Relaxed surfaces of CsY18Au38 (P4/mmm)

Miller indices refer to the conventional cell with roughly a = 5.2 Å, c = 44.9 Å. A slab's termination, or an adsorbate's site, needn't be the most stable one. Unless it was free, the lattice is the bulk crystal's, which may come from another functional.

A (001) slab with Cs beyond the crystal's formula (Au38Cs2Y18), relaxed in r2SCAN:
58
Lattice="5.2513 0 0 0 5.2513 0 0 0 61.1737" pbc="T T F"
Cs 0 0 8.254
Au 2.626 2.626 9.655
Au 2.626 0 10.95
Au 0 2.626 10.95
Y 0 0 12.525
Y 2.626 2.626 12.487
Au 2.626 0 14
Au 0 2.626 14
Au 0 0 15.529
Au 2.626 2.626 15.536
Y 2.626 0 17.023
Y 0 2.626 17.023
Au 0 0 18.518
Au 2.626 2.626 18.527
Au 2.626 0 20.042
Au 0 2.626 20.042
Y 0 0 21.545
Y 2.626 2.626 21.546
Au 2.626 0 23.04
Au 0 2.626 23.04
Au 0 0 24.568
Au 2.626 2.626 24.569
Y 2.626 0 26.065
Y 0 2.626 26.065
Au 0 0 27.562
Au 2.626 2.626 27.562
Au 2.626 0 29.089
Au 0 2.626 29.089
Y 0 0 30.587
Y 2.626 2.626 30.587
Au 2.626 0 32.084
Au 0 2.626 32.084
Au 0 0 33.612
Au 2.626 2.626 33.612
Y 2.626 0 35.109
Y 0 2.626 35.109
Au 0 0 36.606
Au 2.626 2.626 36.605
Au 2.626 0 38.134
Au 0 2.626 38.134
Y 0 0 39.629
Y 2.626 2.626 39.628
Au 2.626 0 41.131
Au 0 2.626 41.131
Au 2.626 2.626 42.646
Au 0 0 42.655
Y 2.626 0 44.151
Y 0 2.626 44.151
Au 0 0 45.645
Au 2.626 2.626 45.638
Au 2.626 0 47.174
Au 0 2.626 47.174
Y 0 0 48.649
Y 2.626 2.626 48.686
Au 2.626 0 50.223
Au 0 2.626 50.223
Au 2.626 2.626 51.519
Cs 0 0 52.92

A (001) slab with Au2Cs2 beyond the crystal's formula (Au78Cs4Y36), relaxed in r2SCAN:
118
Lattice="5.2513 0 0 0 10.5025 0 0 0 63.9909" pbc="T T F"
Au 2.626 2.626 8.411
Cs 0 0.248 9.401
Cs 0 5.003 9.401
Au 2.626 2.626 11.119
Au 2.626 7.877 11.122
Au 0 7.877 12.347
Au 2.626 0.01 12.382
Au 0 2.626 12.414
Au 2.626 5.241 12.382
Y 0 5.255 13.923
Y 2.626 7.877 13.911
Y 0 10.499 13.923
Y 2.626 2.626 13.954
Au 0 2.626 15.429
Au 2.626 5.258 15.421
Au 0 7.877 15.414
Au 2.626 10.496 15.421
Au 0 0.006 16.935
Au 0 5.246 16.935
Au 2.626 2.626 16.975
Au 2.626 7.877 16.957
Y 2.626 5.254 18.445
Y 0 7.877 18.437
Y 2.626 10.5 18.445
Y 0 2.626 18.454
Au 0 5.254 19.928
Au 2.626 7.877 19.945
Au 0 10.5 19.928
Au 2.626 2.626 19.95
Au 2.626 0.001 21.461
Au 0 2.626 21.465
Au 2.626 5.25 21.461
Au 0 7.877 21.458
Y 0 -0.001 22.961
Y 2.626 2.626 22.965
Y 0 5.252 22.961
Y 2.626 7.877 22.962
Au 2.626 0 24.455
Au 0 2.626 24.455
Au 2.626 5.252 24.455
Au 0 7.877 24.454
Au 0 0.001 25.981
Au 2.626 2.626 25.984
Au 0 5.251 25.981
Au 2.626 7.877 25.983
Y 2.626 0 27.477
Y 0 2.626 27.478
Y 2.626 5.251 27.477
Y 0 7.877 27.477
Au 0 0 28.972
Au 2.626 2.626 28.973
Au 0 5.251 28.972
Au 2.626 7.877 28.972
Au 2.626 0 30.5
Au 0 2.626 30.5
Au 2.626 5.251 30.5
Au 0 7.877 30.499
Y 0 0 31.995
Y 2.626 2.626 31.996
Y 0 5.251 31.995
Y 2.626 7.877 31.995
Au 2.626 0 33.491
Au 0 2.626 33.492
Au 2.626 5.251 33.491
Au 0 7.877 33.491
Au 0 0 35.018
Au 2.626 2.626 35.019
Au 0 5.251 35.018
Au 2.626 7.877 35.018
Y 2.626 0 36.514
Y 0 2.626 36.514
Y 2.626 5.251 36.514
Y 0 7.877 36.513
Au 0 -0.001 38.01
Au 2.626 2.626 38.008
Au 0 5.252 38.01
Au 2.626 7.877 38.007
Au 2.626 0 39.536
Au 0 2.626 39.537
Au 2.626 5.251 39.536
Au 0 7.877 39.536
Y 0 0.001 41.03
Y 2.626 2.626 41.029
Y 0 5.251 41.03
Y 2.626 7.877 41.026
Au 2.626 -0.001 42.53
Au 0 2.626 42.533
Au 2.626 5.252 42.53
Au 0 7.877 42.526
Au 2.626 2.626 44.046
Au 2.626 7.877 44.041
Au 0 0.003 44.063
Au 0 5.249 44.063
Y 2.626 0.003 45.545
Y 2.626 5.249 45.545
Y 0 7.877 45.537
Y 0 2.626 45.554
Au 2.626 2.626 47.034
Au 2.626 7.877 47.016
Au 0 5.257 47.056
Au 0 10.497 47.056
Au 2.626 0.006 48.57
Au 0 2.626 48.577
Au 2.626 5.245 48.57
Au 0 7.877 48.562
Y 2.626 7.877 50.037
Y 0 0.004 50.068
Y 2.626 2.626 50.08
Y 0 5.248 50.068
Au 0 2.626 51.643
Au 2.626 5.262 51.609
Au 0 7.877 51.577
Au 2.626 10.492 51.609
Au 2.626 2.626 52.869
Au 2.626 7.877 52.871
Cs 0 5.5 54.59
Cs 0 10.254 54.59
Au 2.626 7.877 55.579

A (001) slab with Au4Cs3 beyond the crystal's formula (Au42Cs4Y18), relaxed in r2SCAN:
64
Lattice="5.2513 0 0 0 5.2513 0 0 0 66.7226" pbc="T T F"
Cs 0 2.626 7.364
Au 2.626 0 8.564
Au 2.626 2.626 9.593
Cs 0 0 10.916
Au 2.626 2.626 12.358
Au 2.626 0 13.725
Au 0 2.626 13.741
Y 0 0 15.283
Y 2.626 2.626 15.259
Au 2.626 0 16.768
Au 0 2.626 16.775
Au 0 0 18.287
Au 2.626 2.626 18.3
Y 2.626 0 19.8
Y 0 2.626 19.8
Au 0 0 21.283
Au 2.626 2.626 21.296
Au 2.626 0 22.814
Au 0 2.626 22.816
Y 0 0 24.317
Y 2.626 2.626 24.318
Au 2.626 0 25.811
Au 0 2.626 25.812
Au 0 0 27.34
Au 2.626 2.626 27.341
Y 2.626 0 28.838
Y 0 2.626 28.838
Au 0 0 30.334
Au 2.626 2.626 30.335
Au 2.626 0 31.863
Au 0 2.626 31.864
Y 0 0 33.361
Y 2.626 2.626 33.361
Au 2.626 0 34.859
Au 0 2.626 34.859
Au 0 0 36.388
Au 2.626 2.626 36.387
Y 2.626 0 37.884
Y 0 2.626 37.884
Au 0 0 39.382
Au 2.626 2.626 39.381
Au 2.626 0 40.911
Au 0 2.626 40.91
Y 0 0 42.405
Y 2.626 2.626 42.404
Au 2.626 0 43.908
Au 0 2.626 43.907
Au 0 0 45.44
Au 2.626 2.626 45.427
Y 2.626 0 46.922
Y 0 2.626 46.923
Au 0 0 48.435
Au 2.626 2.626 48.422
Au 0 2.626 49.947
Au 2.626 0 49.955
Y 0 0 51.44
Y 2.626 2.626 51.464
Au 2.626 0 52.997
Au 0 2.626 52.982
Au 2.626 2.626 54.365
Cs 0 0 55.807
Au 2.626 2.626 57.13
Au 2.626 0 58.158
Cs 0 2.626 59.358
